Relaxed structures: P-3m1 CaZn2P2(10-11) on P4/nmm Bi2OS2(001)

2 cells of CaZn2P2(10-11) on 4 of Bi2OS2(001), with [1-210] along [100]; the film is strained by +3.6% and −1.3% in the plane and −0.5% along its normal. The learned potential PET-MAD placed the film on the substrate, for up to three pairs of terminations. DFT then relaxed up to 6 Å on each side of the interface, with the rest of the substrate held and the rest of the film rigid, and the same atoms of each slab alone.

The interface (32 Bi, 16 Ca, 16 O, 32 P, 32 S and 32 Zn atoms), relaxed in r2SCAN+rVV10:
160
Lattice="3.9508 0 0 0 15.8033 0 0 0 64" pbc="T T F"
S 0.004 1.98 7.158
S 0.004 5.93 7.158
S 0.004 9.881 7.158
S 0.004 13.832 7.158
Bi 1.967 0.002 7.501
Bi 1.967 3.952 7.501
Bi 1.967 7.903 7.501
Bi 1.967 11.854 7.501
S 1.976 0.002 9.986
S 1.976 3.952 9.986
S 1.976 7.903 9.986
S 1.976 11.854 9.986
Bi 0 1.975 11.321
Bi 0 5.926 11.321
Bi 0 9.877 11.321
Bi 0 13.828 11.321
O 0 0 12.576
O 1.975 1.975 12.576
O 0 3.951 12.576
O 1.975 5.926 12.576
O 0 7.902 12.576
O 1.975 9.877 12.576
O 0 11.852 12.576
O 1.975 13.828 12.576
Bi 1.975 0 13.831
Bi 1.975 3.951 13.831
Bi 1.975 7.902 13.831
Bi 1.975 11.852 13.831
S 0 1.975 15.182
S 0 5.926 15.182
S 0 9.877 15.182
S 0 13.828 15.182
Bi 0 1.975 17.686
Bi 0 5.926 17.686
Bi 0 9.877 17.686
Bi 0 13.828 17.686
S 1.975 0 18.047
S 1.975 3.951 18.047
S 1.975 7.902 18.047
S 1.975 11.852 18.047
S 0 1.975 21.025
S 0 5.926 21.025
S 0 9.877 21.025
S 0 13.828 21.025
Bi 1.975 0 21.386
Bi 1.975 3.951 21.386
Bi 1.975 7.902 21.386
Bi 1.975 11.852 21.386
S 1.975 0 23.89
S 1.975 3.951 23.89
S 1.975 7.902 23.89
S 1.975 11.852 23.89
Bi 0 1.975 25.241
Bi 0 5.926 25.241
Bi 0 9.877 25.241
Bi 0 13.828 25.241
O 0 0 26.496
O 1.975 1.975 26.496
O 0 3.951 26.496
O 1.975 5.926 26.496
O 0 7.902 26.496
O 1.975 9.877 26.496
O 0 11.852 26.496
O 1.975 13.828 26.496
Bi 1.975 0 27.751
Bi 1.975 3.951 27.751
Bi 1.975 7.902 27.751
Bi 1.975 11.852 27.751
S 0.005 1.957 29.146
S 3.914 5.939 29.069
S 3.94 9.859 29.148
S 0.032 13.84 29.068
Bi 3.825 5.947 31.576
Bi 0.109 13.85 31.577
Bi 0.02 1.983 31.659
Bi 3.915 9.886 31.66
S 1.884 3.969 31.84
S 2.039 11.871 31.837
S 1.869 7.898 32.02
S 2.053 15.8 32.017
Zn 1.18 4.303 34.357
Zn 2.717 12.203 34.351
P 3.143 5.544 34.797
P 0.754 13.445 34.794
Ca 1.139 7.723 34.931
Ca 2.758 15.624 34.93
P 0.902 2.026 35.093
P 2.994 9.928 35.096
Zn 2.936 3.118 35.945
Zn 0.959 11.021 35.945
Zn 3.037 6.017 37.156
Zn 0.858 13.918 37.154
P 1.042 7.216 37.835
P 2.853 15.118 37.834
Ca 0.92 1.509 38.032
Ca 2.973 9.411 38.033
P 2.925 3.719 38.258
P 0.967 11.621 38.258
Zn 0.966 4.911 38.946
Zn 2.927 12.813 38.946
Zn 0.96 7.68 40.201
Zn 2.935 15.581 40.201
P 0.961 0.983 40.904
P 2.936 8.884 40.904
Ca 2.934 3.181 41.106
Ca 0.959 11.082 41.106
P 0.957 5.38 41.308
P 2.933 13.281 41.308
Zn 2.932 6.583 42.011
Zn 0.956 14.485 42.011
Zn 0.96 1.412 43.274
Zn 2.935 9.314 43.274
P 2.936 2.617 43.977
P 0.961 10.519 43.977
Ca 0.959 4.815 44.179
Ca 2.934 12.716 44.179
P 2.933 7.014 44.381
P 0.957 14.915 44.381
Zn 2.932 0.316 45.083
Zn 0.956 8.217 45.083
Zn 2.935 3.047 46.346
Zn 0.96 10.948 46.346
P 0.961 4.251 47.049
P 2.936 12.153 47.049
Ca 2.934 6.449 47.251
Ca 0.959 14.351 47.251
P 2.933 0.746 47.454
P 0.957 8.648 47.454
Zn 0.956 1.95 48.156
Zn 2.932 9.852 48.156
Zn 0.96 4.681 49.419
Zn 2.935 12.582 49.419
P 2.936 5.886 50.122
P 0.961 13.787 50.122
Ca 2.934 0.182 50.324
Ca 0.959 8.083 50.324
P 0.957 2.381 50.526
P 2.933 10.282 50.526
Zn 2.932 3.584 51.228
Zn 0.956 11.486 51.228
Zn 2.935 6.315 52.492
Zn 0.96 14.217 52.492
P 0.958 7.534 53.15
P 2.933 15.435 53.15
Ca 0.957 1.833 53.378
Ca 2.932 9.735 53.378
P 2.932 4.04 53.595
P 0.957 11.941 53.595
Zn 0.958 5.27 54.312
Zn 2.933 13.171 54.312
Zn 2.933 0.301 55.431
Zn 0.957 8.203 55.431
P 0.957 1.317 56.335
P 2.932 9.219 56.335
Ca 2.932 3.508 56.438
Ca 0.957 11.409 56.438
P 0.959 5.664 56.706
P 2.934 13.565 56.706
Zn 2.934 6.901 56.821
Zn 0.958 14.803 56.821

The strained slab of P-3m1 CaZn2P2(10-11) alone (16 Ca, 32 P and 32 Zn atoms), relaxed in r2SCAN+rVV10:
80
Lattice="3.9508 0 0 0 15.8033 0 0 0 35.84" pbc="T T F"
Zn 0.951 4.371 6.816
Zn 2.926 12.273 6.816
P 2.926 5.607 6.923
P 0.951 13.509 6.923
Ca 0.951 7.748 7.191
Ca 2.926 15.65 7.191
P 0.951 2.047 7.299
P 2.926 9.949 7.299
Zn 2.926 3.053 8.189
Zn 0.951 10.955 8.189
Zn 2.926 6.007 9.316
Zn 0.951 13.909 9.316
P 0.951 7.212 10.039
P 2.927 15.113 10.039
Ca 0.951 1.509 10.256
Ca 2.926 9.411 10.257
P 2.926 3.728 10.472
P 0.95 11.629 10.472
Zn 0.951 4.919 11.151
Zn 2.926 12.821 11.151
Zn 0.953 7.687 12.408
Zn 2.928 15.589 12.408
P 0.954 0.99 13.111
P 2.929 8.892 13.111
Ca 2.927 3.188 13.313
Ca 0.952 11.089 13.313
P 0.95 5.387 13.515
P 2.925 13.289 13.515
Zn 2.924 6.59 14.217
Zn 0.949 14.492 14.217
Zn 0.953 1.42 15.481
Zn 2.928 9.321 15.481
P 2.929 2.624 16.184
P 0.954 10.526 16.184
Ca 0.952 4.822 16.386
Ca 2.927 12.724 16.386
P 2.925 7.021 16.588
P 0.95 14.923 16.588
Zn 2.924 0.323 17.29
Zn 0.949 8.225 17.29
Zn 2.928 3.054 18.553
Zn 0.953 10.955 18.553
P 0.954 4.258 19.256
P 2.929 12.16 19.256
Ca 2.927 6.456 19.458
Ca 0.952 14.358 19.458
P 2.925 0.754 19.661
P 0.95 8.655 19.661
Zn 0.949 1.957 20.363
Zn 2.924 9.859 20.363
Zn 0.953 4.688 21.626
Zn 2.928 12.59 21.626
P 2.929 5.893 22.329
P 0.954 13.794 22.329
Ca 2.927 0.189 22.531
Ca 0.952 8.091 22.531
P 0.95 2.388 22.733
P 2.925 10.289 22.733
Zn 2.924 3.591 23.436
Zn 0.949 11.493 23.436
Zn 2.928 6.322 24.699
Zn 0.953 14.224 24.699
P 0.951 7.541 25.357
P 2.926 15.443 25.357
Ca 0.95 1.841 25.585
Ca 2.925 9.742 25.585
P 2.925 4.047 25.802
P 0.95 11.948 25.802
Zn 0.951 5.277 26.519
Zn 2.926 13.178 26.519
Zn 2.926 0.309 27.638
Zn 0.95 8.21 27.638
P 0.949 1.325 28.542
P 2.925 9.226 28.542
Ca 2.925 3.515 28.645
Ca 0.95 11.417 28.645
P 0.952 5.671 28.913
P 2.927 13.573 28.913
Zn 2.927 6.908 29.028
Zn 0.951 14.81 29.028
